Relaxed crystal structures

ZrSi (Pnma), relaxed in PBEsol:
{"group": "Pnma", "cell": {"a": 6.944, "b": 3.772, "c": 5.279}, "sites": [["Zr", "4c", 0.1756, 0.25, 0.1254], ["Si", "4c", 0.0429, 0.25, 0.6384]]}

ZrSi (Pnma), relaxed in r2SCAN:
{"group": "Pnma", "cell": {"a": 14.053, "b": 3.778, "c": 5.317}, "sites": [["Zr", "4c", 0.2132, 0.25, -0.0021], ["Zr", "4c", 0.9627, 0.25, 0.2474], ["Si", "4c", 0.1453, 0.25, 0.5104], ["Si", "4c", 0.896, 0.25, 0.7617]]}

ZrSi (P213), relaxed in r2SCAN:
{"group": "P2_13", "cell": {"a": 5.319}, "sites": [["Zr", "4a", 0.1478, 0.1478, 0.1478], ["Si", "4a", 0.8391, 0.8391, 0.8391]]}

ZrSi (P21/c), no spin, relaxed in r2SCAN:
{"group": "P2_1/c", "cell": {"a": 5.242, "b": 5.435, "c": 5.457, "beta": 107.51}, "sites": [["Zr", "4e", 0.2282, 0.0826, 0.3207], ["Si", "4e", 0.3103, 0.5851, 0.339]]}
